Relaxed structures from a DFT study of SiH2(NMe2)2 adsorbed on bare Ir(111)

They can include metastable forms and reference structures, such as a clean host or a free molecule. Learned potentials proposed many of the starting structures, and made any amorphous part.

A slab (C4H14Ir64N2Si), relaxed in r2SCAN+rVV10 with the first 32 atoms held:
85
Lattice="10.8437 0 0 -5.4218 9.3909 0 0 0 28" pbc="T T F"
Ir 0 1.565 5
Ir 2.711 1.565 5
Ir 5.422 1.565 5
Ir 8.133 1.565 5
Ir -1.355 3.913 5
Ir 1.355 3.913 5
Ir 4.066 3.913 5
Ir 6.777 3.913 5
Ir -2.711 6.261 5
Ir 0 6.261 5
Ir 2.711 6.261 5
Ir 5.422 6.261 5
Ir -4.066 8.608 5
Ir -1.355 8.608 5
Ir 1.355 8.608 5
Ir 4.066 8.608 5
Ir 1.355 0.783 7.213
Ir 4.066 0.783 7.213
Ir 6.777 0.783 7.213
Ir 9.488 0.783 7.213
Ir 0 3.13 7.213
Ir 2.711 3.13 7.213
Ir 5.422 3.13 7.213
Ir 8.133 3.13 7.213
Ir -1.355 5.478 7.213
Ir 1.355 5.478 7.213
Ir 4.066 5.478 7.213
Ir 6.777 5.478 7.213
Ir -2.711 7.826 7.213
Ir 0 7.826 7.213
Ir 2.711 7.826 7.213
Ir 5.422 7.826 7.213
Ir 1.368 2.341 9.388
Ir 4.073 2.334 9.393
Ir 6.775 2.337 9.387
Ir -1.349 2.351 9.379
Ir -2.701 4.715 9.417
Ir 0 4.716 9.417
Ir 2.714 4.691 9.38
Ir 5.43 4.689 9.38
Ir -4.047 7.038 9.4
Ir 1.347 7.037 9.399
Ir 4.071 7.039 9.374
Ir -5.405 9.384 9.378
Ir -2.694 9.377 9.396
Ir -0.003 9.378 9.395
Ir 2.708 9.384 9.379
Ir -1.349 7.045 9.455
Ir 1.377 3.887 11.55
Ir 6.764 3.888 11.55
Ir 5.396 6.247 11.544
Ir 2.744 6.25 11.544
Ir -4.106 8.629 11.541
Ir 1.398 8.622 11.54
Ir 4.069 8.609 11.549
Ir -0.008 1.564 11.557
Ir 2.685 1.583 11.584
Ir 5.452 1.577 11.584
Ir 8.143 1.562 11.558
Ir -1.355 3.877 11.552
Ir 4.073 3.921 11.56
Ir -2.776 6.228 11.684
Ir 0.073 6.22 11.686
Ir -1.349 8.585 11.741
H 4.059 0.763 12.639
Si -1.346 7.393 13.713
N -2.853 6.393 13.878
N 0.141 6.363 13.879
H 1.195 8.215 14.03
H -3.86 8.274 14.011
H -0.441 4.336 14.11
H -2.333 4.351 14.129
H 2.193 6.761 14.206
H 5.948 6.847 14.193
C 1.221 7.202 14.447
C -3.915 7.265 14.435
H 1.23 4.69 14.506
H 6.85 4.76 14.516
C 0.206 5.069 14.58
C 7.885 5.107 14.59
H -1.336 8.175 14.995
H -3.79 7.332 15.522
H 1.094 7.264 15.534
H -2.696 5.235 15.647
H -0.057 5.195 15.637

A slab (C4H14Ir64N2Si), relaxed in r2SCAN+rVV10 with the first 32 atoms held:
85
Lattice="10.8437 0 0 -5.4218 9.3909 0 0 0 28" pbc="T T F"
Ir 0 1.565 5
Ir 2.711 1.565 5
Ir 5.422 1.565 5
Ir 8.133 1.565 5
Ir -1.355 3.913 5
Ir 1.355 3.913 5
Ir 4.066 3.913 5
Ir 6.777 3.913 5
Ir -2.711 6.261 5
Ir 0 6.261 5
Ir 2.711 6.261 5
Ir 5.422 6.261 5
Ir -4.066 8.608 5
Ir -1.355 8.608 5
Ir 1.355 8.608 5
Ir 4.066 8.608 5
Ir 1.355 0.783 7.213
Ir 4.066 0.783 7.213
Ir 6.777 0.783 7.213
Ir 9.488 0.783 7.213
Ir 0 3.13 7.213
Ir 2.711 3.13 7.213
Ir 5.422 3.13 7.213
Ir 8.133 3.13 7.213
Ir -1.355 5.478 7.213
Ir 1.355 5.478 7.213
Ir 4.066 5.478 7.213
Ir 6.777 5.478 7.213
Ir -2.711 7.826 7.213
Ir 0 7.826 7.213
Ir 2.711 7.826 7.213
Ir 5.422 7.826 7.213
Ir 2.716 0 9.397
Ir -1.352 2.347 9.395
Ir 1.359 2.344 9.391
Ir 4.074 2.344 9.391
Ir 6.785 2.347 9.395
Ir -2.705 4.693 9.391
Ir 0.004 4.691 9.395
Ir 2.716 4.692 9.39
Ir 5.429 4.69 9.395
Ir -4.061 7.042 9.393
Ir -1.35 7.043 9.393
Ir 1.362 7.041 9.389
Ir 4.072 7.04 9.389
Ir -5.413 9.386 9.396
Ir 0.002 9.386 9.397
Ir 2.716 9.386 9.386
Ir 0.007 1.561 11.565
Ir 2.715 1.571 11.562
Ir 5.425 1.562 11.564
Ir 8.138 1.552 11.562
Ir -1.343 3.907 11.579
Ir 1.367 3.908 11.562
Ir 4.065 3.908 11.563
Ir 6.775 3.906 11.579
Ir -2.707 6.258 11.554
Ir 0.012 6.256 11.56
Ir 2.715 6.257 11.566
Ir 5.42 6.257 11.56
Ir -4.07 8.599 11.58
Ir -1.341 8.599 11.58
Ir 1.367 8.605 11.562
Ir 4.066 8.603 11.562
H -1.387 4.124 13.688
H 6.825 4.126 13.701
H -4.027 8.398 13.696
H -1.39 8.404 13.681
C -1.499 4.082 14.814
C 6.946 4.085 14.825
C -3.902 8.457 14.819
C -1.504 8.464 14.807
H 3.898 0.144 15.036
H 1.535 0.136 15.052
H -1.515 3.016 15.063
H 6.962 3.019 15.077
H -0.605 4.555 15.222
H 6.058 4.561 15.242
N -2.695 4.743 15.24
N -2.698 7.807 15.241
H -0.609 8.001 15.223
H 6.055 7.987 15.246
Si -2.69 6.274 16.047
H -1.422 6.277 16.811
H 6.899 6.274 16.831

A slab (C4H14Ir64N2Si), relaxed in r2SCAN+rVV10 with the first 32 atoms held:
85
Lattice="10.8437 0 0 -5.4218 9.3909 0 0 0 28" pbc="T T F"
Ir 0 1.565 5
Ir 2.711 1.565 5
Ir 5.422 1.565 5
Ir 8.133 1.565 5
Ir -1.355 3.913 5
Ir 1.355 3.913 5
Ir 4.066 3.913 5
Ir 6.777 3.913 5
Ir -2.711 6.261 5
Ir 0 6.261 5
Ir 2.711 6.261 5
Ir 5.422 6.261 5
Ir -4.066 8.608 5
Ir -1.355 8.608 5
Ir 1.355 8.608 5
Ir 4.066 8.608 5
Ir 1.355 0.783 7.213
Ir 4.066 0.783 7.213
Ir 6.777 0.783 7.213
Ir 9.488 0.783 7.213
Ir 0 3.13 7.213
Ir 2.711 3.13 7.213
Ir 5.422 3.13 7.213
Ir 8.133 3.13 7.213
Ir -1.355 5.478 7.213
Ir 1.355 5.478 7.213
Ir 4.066 5.478 7.213
Ir 6.777 5.478 7.213
Ir -2.711 7.826 7.213
Ir 0 7.826 7.213
Ir 2.711 7.826 7.213
Ir 5.422 7.826 7.213
Ir 1.366 2.348 9.397
Ir 4.073 2.336 9.388
Ir 6.775 2.336 9.387
Ir -1.346 2.353 9.38
Ir -2.695 4.713 9.411
Ir 0.002 4.708 9.397
Ir 2.714 4.693 9.383
Ir 5.431 4.69 9.381
Ir -4.034 7.034 9.411
Ir -1.343 7.048 9.431
Ir 1.345 7.032 9.403
Ir 4.066 7.034 9.387
Ir -5.406 9.381 9.38
Ir -2.698 9.38 9.394
Ir 0.002 9.374 9.393
Ir 2.707 9.376 9.385
Ir -1.354 3.869 11.546
Ir -4.113 8.62 11.545
Ir -0.011 1.557 11.558
Ir 2.7 1.589 11.592
Ir 5.46 1.587 11.557
Ir 8.144 1.559 11.557
Ir 1.383 3.877 11.558
Ir 4.082 3.916 11.56
Ir 6.773 3.897 11.552
Ir 5.414 6.247 11.553
Ir 2.753 6.256 11.558
Ir 1.395 8.619 11.557
Ir 4.069 8.609 11.557
Ir -2.743 6.229 11.662
Ir -1.357 8.646 11.709
Ir 0.069 6.204 11.775
H 3.57 0.478 12.804
H 0.516 5.637 13.196
Si -1.042 7.275 13.531
N -2.561 6.346 13.888
H 1.145 8.896 14.004
H -1.603 4.469 14.118
H -3.724 8.105 14.106
H 7.476 4.438 14.27
H 6.227 6.585 14.298
C -2.467 5.011 14.509
C -3.671 7.091 14.513
N -0.322 7.754 15.004
C 0.918 8.512 15.005
H 1.765 7.892 15.326
H -2.378 5.099 15.597
H -3.53 7.146 15.598
H 0.835 9.374 15.677
H -1.645 6.816 16.346
C -0.693 7.336 16.34
H 0.065 6.668 16.771
H -0.782 8.208 16.998

A slab (C4H14Ir64N2Si), relaxed in r2SCAN+rVV10 with the first 32 atoms held:
85
Lattice="10.8437 0 0 -5.4218 9.3909 0 0 0 28" pbc="T T F"
Ir 0 1.565 5
Ir 2.711 1.565 5
Ir 5.422 1.565 5
Ir 8.133 1.565 5
Ir -1.355 3.913 5
Ir 1.355 3.913 5
Ir 4.066 3.913 5
Ir 6.777 3.913 5
Ir -2.711 6.261 5
Ir 0 6.261 5
Ir 2.711 6.261 5
Ir 5.422 6.261 5
Ir -4.066 8.608 5
Ir -1.355 8.608 5
Ir 1.355 8.608 5
Ir 4.066 8.608 5
Ir 1.355 0.783 7.213
Ir 4.066 0.783 7.213
Ir 6.777 0.783 7.213
Ir 9.488 0.783 7.213
Ir 0 3.13 7.213
Ir 2.711 3.13 7.213
Ir 5.422 3.13 7.213
Ir 8.133 3.13 7.213
Ir -1.355 5.478 7.213
Ir 1.355 5.478 7.213
Ir 4.066 5.478 7.213
Ir 6.777 5.478 7.213
Ir -2.711 7.826 7.213
Ir 0 7.826 7.213
Ir 2.711 7.826 7.213
Ir 5.422 7.826 7.213
Ir -1.354 2.347 9.393
Ir 4.077 2.342 9.388
Ir 6.784 2.339 9.384
Ir 1.364 2.353 9.38
Ir -2.7 4.694 9.385
Ir 0.012 4.702 9.392
Ir 2.709 4.718 9.41
Ir 5.425 4.694 9.382
Ir -4.056 7.035 9.389
Ir -1.331 7.037 9.405
Ir 1.356 7.043 9.433
Ir 4.046 7.034 9.411
Ir -2.691 9.379 9.386
Ir 0.019 9.372 9.408
Ir 2.71 9.377 9.393
Ir 5.421 9.381 9.38
Ir 1.362 3.867 11.543
Ir 4.11 8.623 11.544
Ir 0.01 1.559 11.56
Ir 2.707 1.56 11.558
Ir 5.405 1.6 11.556
Ir 8.15 1.589 11.555
Ir -1.367 3.882 11.556
Ir 4.079 3.903 11.554
Ir 6.775 3.913 11.56
Ir -2.75 6.259 11.559
Ir 5.436 6.255 11.556
Ir -4.064 8.614 11.558
Ir -1.39 8.626 11.562
Ir -0.065 6.202 11.743
Ir 2.757 6.235 11.668
Ir 1.368 8.688 11.752
H -0.489 5.597 13.162
H 1.729 9.32 13.175
Si 0.977 7.265 13.512
N 2.516 6.357 13.865
H 1.629 4.443 14.11
H 3.639 8.144 14.105
H 3.385 4.495 14.33
H 5.326 0.35 14.484
C 2.452 5.035 14.518
H 4.516 6.649 14.468
C 3.55 7.154 14.558
H -1.57 8.814 14.799
N 0.247 7.724 14.992
C -0.523 8.956 15.107
H 2.322 5.162 15.598
H -1.361 6.501 15.632
H 3.279 7.262 15.614
H 0.229 5.737 15.717
C -0.299 6.681 15.852
H -0.513 9.293 16.149
H -0.212 6.972 16.904

A slab (C4H14Ir64N2Si), relaxed in r2SCAN+rVV10 with the first 32 atoms held:
85
Lattice="10.8437 0 0 -5.4218 9.3909 0 0 0 28" pbc="T T F"
Ir 0 1.565 5
Ir 2.711 1.565 5
Ir 5.422 1.565 5
Ir 8.133 1.565 5
Ir -1.355 3.913 5
Ir 1.355 3.913 5
Ir 4.066 3.913 5
Ir 6.777 3.913 5
Ir -2.711 6.261 5
Ir 0 6.261 5
Ir 2.711 6.261 5
Ir 5.422 6.261 5
Ir -4.066 8.608 5
Ir -1.355 8.608 5
Ir 1.355 8.608 5
Ir 4.066 8.608 5
Ir 1.355 0.783 7.213
Ir 4.066 0.783 7.213
Ir 6.777 0.783 7.213
Ir 9.488 0.783 7.213
Ir 0 3.13 7.213
Ir 2.711 3.13 7.213
Ir 5.422 3.13 7.213
Ir 8.133 3.13 7.213
Ir -1.355 5.478 7.213
Ir 1.355 5.478 7.213
Ir 4.066 5.478 7.213
Ir 6.777 5.478 7.213
Ir -2.711 7.826 7.213
Ir 0 7.826 7.213
Ir 2.711 7.826 7.213
Ir 5.422 7.826 7.213
Ir 0.012 0.017 9.409
Ir 2.715 0.005 9.389
Ir -1.326 2.34 9.413
Ir 4.066 2.342 9.39
Ir 6.777 2.338 9.388
Ir 1.369 2.352 9.431
Ir -2.695 4.688 9.382
Ir 0.011 4.686 9.394
Ir 2.71 4.68 9.396
Ir 5.417 4.683 9.384
Ir -1.344 7.044 9.397
Ir 1.361 7.033 9.389
Ir 4.065 7.035 9.384
Ir -4.057 7.051 9.381
Ir 0.003 9.389 9.389
Ir 2.718 9.387 9.383
Ir -1.407 3.925 11.547
Ir -4.069 8.57 11.548
Ir 5.467 1.574 11.586
Ir 8.118 1.555 11.557
Ir 4.1 3.937 11.558
Ir 6.774 3.918 11.557
Ir -2.726 6.257 11.559
Ir -0.014 6.291 11.595
Ir 2.747 6.283 11.554
Ir 5.429 6.258 11.558
Ir -1.341 8.569 11.582
Ir 1.379 8.605 11.562
Ir 4.061 8.596 11.554
Ir -0.037 1.538 11.667
Ir 2.733 1.541 11.676
Ir 1.351 3.962 11.722
H 4.034 0.784 12.652
H 0.733 5.084 12.833
Si 1.748 2.559 13.502
N 0.201 1.659 13.857
H -0.913 3.446 14.102
H -4.312 9.149 14.091
H 4.786 9.19 14.395
C 0.3 0.349 14.528
H 9.045 1.953 14.461
C -0.831 2.454 14.552
H 2.592 5.04 14.617
H 4.184 4.279 14.772
N 2.521 2.967 14.978
C 3.151 4.269 15.149
H 4.297 1.883 15.378
H 2.811 0.938 15.492
H 0.486 0.498 15.597
H -0.56 2.559 15.608
C 3.243 1.919 15.69
H 3.172 4.526 16.214
H 3.209 2.101 16.769

A slab (C4H14Ir64N2Si), relaxed in r2SCAN+rVV10 with the first 32 atoms held:
85
Lattice="10.8437 0 0 -5.4218 9.3909 0 0 0 28" pbc="T T F"
Ir 0 1.565 5
Ir 2.711 1.565 5
Ir 5.422 1.565 5
Ir 8.133 1.565 5
Ir -1.355 3.913 5
Ir 1.355 3.913 5
Ir 4.066 3.913 5
Ir 6.777 3.913 5
Ir -2.711 6.261 5
Ir 0 6.261 5
Ir 2.711 6.261 5
Ir 5.422 6.261 5
Ir -4.066 8.608 5
Ir -1.355 8.608 5
Ir 1.355 8.608 5
Ir 4.066 8.608 5
Ir 1.355 0.783 7.213
Ir 4.066 0.783 7.213
Ir 6.777 0.783 7.213
Ir 9.488 0.783 7.213
Ir 0 3.13 7.213
Ir 2.711 3.13 7.213
Ir 5.422 3.13 7.213
Ir 8.133 3.13 7.213
Ir -1.355 5.478 7.213
Ir 1.355 5.478 7.213
Ir 4.066 5.478 7.213
Ir 6.777 5.478 7.213
Ir -2.711 7.826 7.213
Ir 0 7.826 7.213
Ir 2.711 7.826 7.213
Ir 5.422 7.826 7.213
Ir 0.011 0.011 9.385
Ir 2.719 0.004 9.388
Ir 8.141 0.006 9.386
Ir 4.071 2.346 9.384
Ir 6.792 2.347 9.392
Ir -1.341 2.351 9.397
Ir 1.359 2.363 9.406
Ir -2.694 4.691 9.391
Ir 0.001 4.683 9.43
Ir 2.702 4.69 9.394
Ir 5.428 4.685 9.394
Ir -4.048 7.035 9.382
Ir -1.332 7.023 9.412
Ir 1.348 7.024 9.412
Ir 4.067 7.034 9.381
Ir 0.009 9.386 9.383
Ir -2.74 6.285 11.549
Ir 2.751 6.282 11.545
Ir 0.021 1.523 11.559
Ir 2.735 1.533 11.56
Ir 5.42 1.549 11.56
Ir 8.133 1.519 11.581
Ir 4.107 3.91 11.557
Ir 6.745 3.926 11.58
Ir 5.427 6.272 11.558
Ir -4.064 8.604 11.558
Ir -1.347 8.622 11.555
Ir 1.368 8.623 11.552
Ir 4.079 8.605 11.558
Ir -1.374 3.906 11.678
Ir 0.009 6.305 11.667
Ir 1.446 3.883 11.763
H 8.129 3.18 12.631
H 2.085 3.84 13.226
Si -0.062 4.267 13.515
N 0.018 6.055 13.863
H -2.089 6.13 14.107
H 2.119 6.215 14.115
H 1.218 7.727 14.311
H -1.24 7.655 14.426
H 9.13 2.141 14.459
C -1.189 6.57 14.546
C 1.199 6.651 14.513
H -0.217 1.292 14.874
N -0.124 3.413 14.997
C -0.85 2.157 15.122
H -1.144 6.31 15.609
H 1.148 6.492 15.595
H 1.676 2.613 15.769
H 1.591 4.376 15.769
C 1.004 3.471 15.916
H 9.641 2.042 16.152
H 0.653 3.455 16.953

A slab (C4H14Ir64N2Si), relaxed in rev-vdW-DF2 with the first 32 atoms held:
85
Lattice="10.9141 0 0 -5.4571 9.4519 0 0 0 28.182" pbc="T T F"
Ir 0 1.575 5.033
Ir 2.729 1.575 5.033
Ir 5.457 1.575 5.033
Ir 8.186 1.575 5.033
Ir -1.364 3.938 5.033
Ir 1.364 3.938 5.033
Ir 4.092 3.938 5.033
Ir 6.821 3.938 5.033
Ir -2.729 6.302 5.033
Ir 0 6.302 5.033
Ir 2.729 6.302 5.033
Ir 5.457 6.302 5.033
Ir -4.092 8.664 5.033
Ir -1.364 8.664 5.033
Ir 1.364 8.664 5.033
Ir 4.092 8.664 5.033
Ir 1.364 0.788 7.26
Ir 4.092 0.788 7.26
Ir 6.821 0.788 7.26
Ir 9.55 0.788 7.26
Ir 0 3.15 7.26
Ir 2.729 3.15 7.26
Ir 5.457 3.15 7.26
Ir 8.186 3.15 7.26
Ir -1.364 5.514 7.26
Ir 1.364 5.514 7.26
Ir 4.092 5.514 7.26
Ir 6.821 5.514 7.26
Ir -2.729 7.877 7.26
Ir 0 7.877 7.26
Ir 2.729 7.877 7.26
Ir 5.457 7.877 7.26
Ir 2.733 9.447 9.448
Ir 2.733 -0.001 9.457
Ir -1.361 2.362 9.456
Ir 1.367 2.36 9.453
Ir 4.1 2.36 9.452
Ir 6.828 2.362 9.456
Ir -2.724 4.724 9.453
Ir 0.003 4.722 9.456
Ir 2.733 4.723 9.451
Ir 5.464 4.721 9.456
Ir -4.089 7.088 9.454
Ir -1.359 7.088 9.453
Ir 1.37 7.087 9.45
Ir 4.097 7.086 9.45
Ir -5.45 9.448 9.457
Ir 0.002 9.448 9.457
Ir 0.005 1.572 11.641
Ir 2.732 1.58 11.637
Ir 5.458 1.572 11.64
Ir 8.19 1.564 11.638
Ir 1.373 3.934 11.638
Ir 4.09 3.934 11.639
Ir -2.725 6.299 11.63
Ir 0.009 6.298 11.637
Ir 2.731 6.298 11.642
Ir 5.454 6.299 11.636
Ir 1.373 8.661 11.638
Ir 4.091 8.66 11.638
Ir -1.354 3.933 11.652
Ir 6.818 3.933 11.655
Ir -4.097 8.655 11.655
Ir -1.352 8.656 11.653
H -1.41 4.143 13.848
H 6.863 4.129 13.8
H -4.049 8.454 13.813
H -1.415 8.438 13.857
C 6.962 4.078 14.936
C -3.952 8.488 14.948
C -1.543 4.094 14.976
C -1.542 8.468 14.985
H 1.522 0.11 15.205
H -1.552 3.018 15.224
H 6.98 3 15.174
H 3.91 0.088 15.254
H 6.054 4.543 15.343
H 6.054 8.015 15.348
H -0.659 4.577 15.415
N 8.153 4.74 15.385
N -2.761 7.819 15.389
H -0.657 7.976 15.413
Si -2.785 6.279 16.203
H 6.839 6.277 16.943
H -1.536 6.276 17.012

A slab (C4H14Ir64N2Si), relaxed in vdW-DF2 with the first 32 atoms held:
85
Lattice="11.2731 0 0 -5.6365 9.7628 0 0 0 29.1088" pbc="T T F"
Ir 0 1.627 5.198
Ir 2.818 1.627 5.198
Ir 5.637 1.627 5.198
Ir 8.455 1.627 5.198
Ir -1.409 4.068 5.198
Ir 1.409 4.068 5.198
Ir 4.227 4.068 5.198
Ir 7.045 4.068 5.198
Ir -2.818 6.509 5.198
Ir 0 6.509 5.198
Ir 2.818 6.509 5.198
Ir 5.637 6.509 5.198
Ir -4.227 8.949 5.198
Ir -1.409 8.949 5.198
Ir 1.409 8.949 5.198
Ir 4.227 8.949 5.198
Ir 1.409 0.814 7.499
Ir 4.227 0.814 7.499
Ir 7.045 0.814 7.499
Ir 9.864 0.814 7.499
Ir 0 3.254 7.499
Ir 2.818 3.254 7.499
Ir 5.637 3.254 7.499
Ir 8.455 3.254 7.499
Ir -1.409 5.695 7.499
Ir 1.409 5.695 7.499
Ir 4.227 5.695 7.499
Ir 7.045 5.695 7.499
Ir -2.818 8.136 7.499
Ir 0 8.136 7.499
Ir 2.818 8.136 7.499
Ir 5.637 8.136 7.499
Ir 2.82 0.001 9.762
Ir -1.409 2.441 9.762
Ir 1.409 2.439 9.76
Ir 4.23 2.439 9.759
Ir 7.049 2.441 9.761
Ir -2.817 4.88 9.758
Ir 0.001 4.879 9.761
Ir 2.82 4.88 9.759
Ir 5.639 4.879 9.761
Ir -4.226 7.322 9.759
Ir -1.407 7.322 9.759
Ir 1.411 7.322 9.757
Ir 4.228 7.321 9.758
Ir -5.633 9.761 9.762
Ir 0 9.761 9.763
Ir 2.82 9.761 9.756
Ir 0.003 1.625 12.024
Ir 2.82 1.63 12.021
Ir 5.637 1.626 12.024
Ir 8.456 1.621 12.022
Ir -1.402 4.066 12.029
Ir 1.415 4.065 12.021
Ir 4.226 4.065 12.022
Ir 7.043 4.065 12.029
Ir -2.817 6.508 12.011
Ir 0.006 6.507 12.019
Ir 2.82 6.507 12.024
Ir 5.634 6.507 12.019
Ir -4.231 8.943 12.029
Ir -1.401 8.943 12.03
Ir 1.415 8.948 12.022
Ir 4.226 8.947 12.022
H -1.503 4.361 14.565
H 7.134 4.361 14.576
H -4.146 8.655 14.572
H -1.508 8.662 14.561
C -1.593 4.322 15.67
C 7.233 4.323 15.68
C -4.046 8.699 15.677
C -1.6 8.706 15.666
H 4.034 0.006 15.938
H -1.593 3.261 15.948
H 7.234 3.262 15.959
H -4.048 9.761 15.951
H -0.708 4.801 16.091
H 6.351 4.802 16.108
N -2.814 4.981 16.134
N -2.819 8.046 16.133
H -0.713 8.232 16.09
H 6.347 8.218 16.107
Si -2.812 6.513 16.974
H -1.552 6.516 17.746
H 7.21 6.513 17.759

A slab (C4H14Ir64N2Si), relaxed in rev-vdW-DF2 with the first 32 atoms held:
85
Lattice="10.9141 0 0 -5.4571 9.4519 0 0 0 28.182" pbc="T T F"
Ir 0 1.575 5.033
Ir 2.729 1.575 5.033
Ir 5.457 1.575 5.033
Ir 8.186 1.575 5.033
Ir -1.364 3.938 5.033
Ir 1.364 3.938 5.033
Ir 4.092 3.938 5.033
Ir 6.821 3.938 5.033
Ir -2.729 6.302 5.033
Ir 0 6.302 5.033
Ir 2.729 6.302 5.033
Ir 5.457 6.302 5.033
Ir -4.092 8.664 5.033
Ir -1.364 8.664 5.033
Ir 1.364 8.664 5.033
Ir 4.092 8.664 5.033
Ir 1.364 0.788 7.26
Ir 4.092 0.788 7.26
Ir 6.821 0.788 7.26
Ir 9.55 0.788 7.26
Ir 0 3.15 7.26
Ir 2.729 3.15 7.26
Ir 5.457 3.15 7.26
Ir 8.186 3.15 7.26
Ir -1.364 5.514 7.26
Ir 1.364 5.514 7.26
Ir 4.092 5.514 7.26
Ir 6.821 5.514 7.26
Ir -2.729 7.877 7.26
Ir 0 7.877 7.26
Ir 2.729 7.877 7.26
Ir 5.457 7.877 7.26
Ir 6.82 2.354 9.449
Ir -2.715 4.719 9.442
Ir 5.452 4.715 9.444
Ir -4.085 7.096 9.441
Ir 4.092 7.082 9.444
Ir 2.734 9.449 9.444
Ir 0.011 0.018 9.471
Ir 2.732 0.006 9.451
Ir -1.336 2.355 9.474
Ir 1.376 2.367 9.492
Ir 4.091 2.358 9.453
Ir 0.011 4.717 9.457
Ir 2.726 4.711 9.458
Ir -1.355 7.09 9.457
Ir 1.368 7.08 9.45
Ir 0.002 9.451 9.451
Ir 8.169 1.567 11.632
Ir -1.417 3.949 11.623
Ir 6.818 3.944 11.633
Ir 4.126 3.963 11.634
Ir -2.744 6.298 11.634
Ir 2.763 6.324 11.63
Ir 5.464 6.299 11.633
Ir -4.096 8.627 11.624
Ir 1.387 8.661 11.638
Ir 4.087 8.651 11.629
Ir -0.041 1.548 11.738
Ir 2.749 1.552 11.75
Ir 5.502 1.585 11.661
Ir -0.014 6.333 11.67
Ir -1.351 8.624 11.657
Ir 1.362 3.986 11.794
H 4.052 0.789 12.738
H 0.71 5.11 12.911
Si 1.766 2.58 13.593
N 0.204 1.674 13.948
H -0.908 3.477 14.186
H -4.35 9.211 14.178
H 4.805 9.26 14.478
C 0.293 0.358 14.617
H 9.112 1.979 14.568
C -0.825 2.48 14.647
H 2.626 5.071 14.678
H 4.212 4.311 14.977
N 2.527 2.999 15.084
C 3.144 4.309 15.274
H 4.271 1.905 15.623
H 0.474 0.501 15.697
H 2.761 0.968 15.652
H -0.544 2.593 15.708
C 3.191 1.956 15.863
H 3.082 4.593 16.34
H 3.087 2.158 16.943

A slab (C4H14Ir64N2Si), relaxed in vdW-DF2 with the first 32 atoms held:
85
Lattice="11.2731 0 0 -5.6365 9.7628 0 0 0 29.1088" pbc="T T F"
Ir 0 1.627 5.198
Ir 2.818 1.627 5.198
Ir 5.637 1.627 5.198
Ir 8.455 1.627 5.198
Ir -1.409 4.068 5.198
Ir 1.409 4.068 5.198
Ir 4.227 4.068 5.198
Ir 7.045 4.068 5.198
Ir -2.818 6.509 5.198
Ir 0 6.509 5.198
Ir 2.818 6.509 5.198
Ir 5.637 6.509 5.198
Ir -4.227 8.949 5.198
Ir -1.409 8.949 5.198
Ir 1.409 8.949 5.198
Ir 4.227 8.949 5.198
Ir 1.409 0.814 7.499
Ir 4.227 0.814 7.499
Ir 7.045 0.814 7.499
Ir 9.864 0.814 7.499
Ir 0 3.254 7.499
Ir 2.818 3.254 7.499
Ir 5.637 3.254 7.499
Ir 8.455 3.254 7.499
Ir -1.409 5.695 7.499
Ir 1.409 5.695 7.499
Ir 4.227 5.695 7.499
Ir 7.045 5.695 7.499
Ir -2.818 8.136 7.499
Ir 0 8.136 7.499
Ir 2.818 8.136 7.499
Ir 5.637 8.136 7.499
Ir -2.804 4.872 9.742
Ir 5.628 4.869 9.745
Ir -4.221 7.333 9.742
Ir 4.223 7.317 9.746
Ir 2.822 9.761 9.746
Ir 0.014 0.026 9.785
Ir 2.821 0.02 9.759
Ir 5.636 0.004 9.754
Ir -1.376 2.43 9.789
Ir 1.426 2.45 9.811
Ir 4.221 2.435 9.764
Ir 7.039 2.433 9.753
Ir 0.012 4.868 9.763
Ir 2.808 4.86 9.765
Ir -1.398 7.324 9.765
Ir 1.411 7.311 9.756
Ir 8.42 1.617 12.006
Ir -1.479 4.078 11.996
Ir 4.262 4.122 12.002
Ir 7.04 4.078 12.008
Ir -2.839 6.503 12.013
Ir 2.859 6.537 12.005
Ir 5.645 6.512 12.01
Ir -4.221 8.912 11.999
Ir -1.403 8.898 12.007
Ir 1.423 8.947 12.018
Ir 4.216 8.931 12.006
Ir -0.052 1.589 12.132
Ir 5.68 1.628 12.072
Ir -0.023 6.539 12.058
Ir 2.843 1.587 12.218
Ir 1.4 4.121 12.246
H 4.263 1.45 13.261
H 0.741 5.275 13.325
Si 1.792 2.663 14.058
N 0.225 1.747 14.442
H -0.916 3.542 14.699
H -4.513 9.585 14.7
H 5.017 9.641 15.013
C 0.322 0.419 15.134
H 9.491 2.047 15.092
C -0.82 2.559 15.156
H 2.637 5.187 15.195
H 4.228 4.442 15.443
N 2.557 3.098 15.561
C 3.175 4.427 15.76
H 4.308 2.002 16.117
H 0.512 0.573 16.202
H 2.805 1.073 16.179
H -0.533 2.677 16.206
C 3.238 2.056 16.364
H 3.133 4.689 16.823
H 3.141 2.282 17.431
